Relaxed surfaces of NbAlSb (P4/nmm)

Miller indices refer to the conventional cell with roughly a = 3.8 Å, c = 8.2 Å. A slab's termination, or an adsorbate's site, needn't be the most stable one. Unless it was free, the lattice is the bulk crystal's, which may come from another functional.

A (001) slab (4 Al, 4 Nb and 4 Sb atoms), relaxed in r2SCAN:
12
Lattice="3.7569 0 0 0 3.7569 0 0 0 29.43" pbc="T T F"
Sb 2.818 2.818 7.517
Nb 0.939 0.939 8.406
Al 2.818 0.939 10.563
Al 0.939 2.818 10.563
Nb 2.818 2.818 12.67
Sb 0.939 0.939 13.687
Sb 2.818 2.818 15.743
Nb 0.939 0.939 16.76
Al 2.818 0.939 18.867
Al 0.939 2.818 18.867
Nb 2.818 2.818 21.024
Sb 0.939 0.939 21.913
